Relaxed structures from a DFT study of these cases:
- solid Co(C12H20P)(acac) (C12H20P has SMILES CC(C)(C)c1ccc(C(C)(C)C)[p-]1); molecular crystal, 2 formula units per primitive cell
- gaseous Co(C12H20P)(acac) (C12H20P has SMILES CC(C)(C)c1ccc(C(C)(C)C)[p-]1); 2 formula units per primitive cell

They can include metastable forms, forms that only their symmetry keeps from distorting, and reference structures, such as a clean host or a free molecule. Many lattices were held, and may come from another functional.

The crystal (CoC17PH27O2, net moment 2 μB), relaxed in rev-vdW-DF2 with the lattice free:
{"group": "P-1", "cell": {"a": 9.26, "b": 10.077, "c": 10.243, "alpha": 66.86, "beta": 86.01, "gamma": 79.55}, "sites": [["C", "2i", 0.0303, 0.4754, 0.3043], ["C", "2i", 0.0857, 0.694, 0.7657], ["C", "2i", 0.1158, 0.5719, 0.7078], ["C", "2i", 0.1527, 0.8382, 0.0613], ["C", "2i", 0.1803, 0.626, 0.559], ["C", "2i", 0.2162, 0.4391, 0.8124], ["C", "2i", 0.2384, 0.0218, 0.1346], ["C", "2i", 0.2489, 0.7587, 0.3036], ["C", "2i", 0.2669, 0.8612, 0.1501], ["C", "2i", 0.2852, 0.5367, 0.5062], ["C", "2i", 0.2981, 0.0262, 0.659], ["C", "2i", 0.3237, 0.6112, 0.3627], ["C", "2i", 0.3648, 0.1818, 0.4103], ["C", "2i", 0.3937, 0.1256, 0.5564], ["C", "2i", 0.3967, 0.3488, 0.1552], ["C", "2i", 0.421, 0.8261, 0.0933], ["C", "2i", 0.4424, 0.2819, 0.3086], ["Co", "2i", 0.3691, 0.721, 0.4847], ["H", "2i", 0.0123, 0.5641, 0.3441], ["H", "2i", 0.0144, 0.7921, 0.6933], ["H", "2i", 0.03, 0.6553, 0.8695], ["H", "2i", 0.0405, 0.8576, 0.101], ["H", "2i", 0.0823, 0.5161, 0.1988], ["H", "2i", 0.1074, 0.3834, 0.3768], ["H", "2i", 0.1269, 0.0528, 0.1704], ["H", "2i", 0.1571, 0.9139, 0.9493], ["H", "2i", 0.1645, 0.4045, 0.9183], ["H", "2i", 0.1749, 0.7254, 0.0652], ["H", "2i", 0.189, 0.7264, 0.7799], ["H", "2i", 0.2091, 0.0922, 0.6962], ["H", "2i", 0.2326, 0.3449, 0.7805], ["H", "2i", 0.2464, 0.9682, 0.6086], ["H", "2i", 0.2489, 0.0949, 0.0224], ["H", "2i", 0.2751, 0.147, 0.3751], ["H", "2i", 0.3186, 0.0394, 0.1982], ["H", "2i", 0.3201, 0.2898, 0.1317], ["H", "2i", 0.3241, 0.4662, 0.8209], ["H", "2i", 0.3384, 0.4258, 0.5709], ["H", "2i", 0.3422, 0.4633, 0.1286], ["H", "2i", 0.3628, 0.947, 0.7518], ["H", "2i", 0.409, 0.5623, 0.3082], ["H", "2i", 0.4304, 0.902, 0.9821], ["H", "2i", 0.4427, 0.714, 0.0957], ["H", "2i", 0.4937, 0.1632, 0.8436], ["H", "2i", 0.4941, 0.3514, 0.0868], ["O", "2i", 0.4457, 0.6723, 0.664], ["O", "2i", 0.4962, 0.1578, 0.6129], ["P", "2i", 0.1206, 0.805, 0.4256]]}

A free molecule (17 C, 1 Co, 27 H, 2 O and 1 P atoms, net moment 1 μB), relaxed in rev-vdW-DF2:
48
pbc="F F F"
H 4.559 0.075 -0.439
H 3.097 1.595 -3.202
H 4.483 1.771 -2.081
H 3.045 2.831 -1.935
H 3.564 -2.892 1.08
H 3.518 -1.685 2.375
H 4.838 -1.635 1.164
H -1.092 3.427 0.258
H -0.914 4.265 -1.303
H 0.304 3.06 -0.788
H -0.07 1.751 -3.015
H -1.183 3.083 -3.438
H -1.746 1.403 -3.534
H -3.227 3.532 -2.017
H -3.431 2.715 -0.44
H -3.686 1.806 -1.953
H -3.116 -1.281 2.856
H -3.244 -2.667 1.742
H -2.642 -2.915 3.405
H -1.157 -3.876 0.969
H 0.461 -3.184 1.294
H -0.476 -3.956 2.605
H 0.648 -1.143 2.915
H -0.384 -2.009 4.094
H -0.84 -0.38 3.536
H -1.43 -0.541 -2.48
H -1.256 -2.52 -0.791
O 1.427 0.842 -1.285
O 1.633 -1.143 0.598
C 3.473 -0.004 -0.404
C 2.718 0.832 -1.236
C 2.903 -0.949 0.46
P -1.41 0.747 1.033
C 3.39 1.81 -2.162
C 3.77 -1.835 1.314
C -0.768 3.303 -0.787
C -1.112 2.094 -2.957
C -3.073 2.585 -1.473
C -2.638 -2.223 2.547
C -0.549 -3.326 1.704
C -0.39 -1.335 3.222
C -1.576 2.201 -1.494
C -1.188 -1.975 2.072
C -1.443 -0.402 -1.399
C -1.345 -1.478 -0.481
C -1.451 0.874 -0.757
C -1.27 -1.038 0.876
Co 0.278 -0.208 -0.266

A free molecule (17 C, 1 Co, 27 H, 2 O and 1 P atoms, net moment 1 μB), relaxed in rev-vdW-DF2:
48
pbc="F F F"
H -1.484 -0.9 -4.243
H 0.103 -2.622 -4.539
H 0.576 -3.408 -3
H 1.684 -2.264 -3.775
H -2.572 2.257 -3.255
H -3.696 1.126 -2.486
H -3.117 0.804 -4.151
H 0.672 -3.156 1.695
H 2.093 -3.95 0.972
H 0.94 -3.056 -0.065
H 4.064 -0.892 0.186
H 2.912 -1.607 -0.982
H 3.95 -2.656 0.026
H 3.561 -0.93 2.666
H 3.64 -2.711 2.541
H 2.221 -1.925 3.293
H -1.495 1.659 3.796
H -0.584 3.1 3.272
H -2.367 3.163 3.377
H -2.624 3.861 0.958
H -0.855 3.985 0.913
H -1.71 3.015 -0.323
H -3.024 0.893 0.439
H -3.788 1.848 1.746
H -2.905 0.35 2.134
H 2.765 0.917 0.125
H 0.914 2.737 0.375
O 0.594 -1.13 -1.646
O -1.289 0.852 -1.414
C -1.078 -0.628 -3.269
C 0.018 -1.351 -2.781
C -1.67 0.435 -2.576
P -0.253 -0.512 1.818
C 0.62 -2.474 -3.583
C -2.831 1.19 -3.165
C 1.442 -3.063 0.913
C 3.362 -1.724 0.014
C 2.966 -1.84 2.487
C -1.509 2.522 3.113
C -1.701 3.302 0.738
C -2.912 1.235 1.478
C 2.279 -1.786 1.104
C -1.624 2.061 1.643
C 1.811 0.732 0.619
C 0.805 1.721 0.756
C 1.394 -0.547 1.1
C -0.393 1.214 1.348
Co 0.098 0.151 -0.392
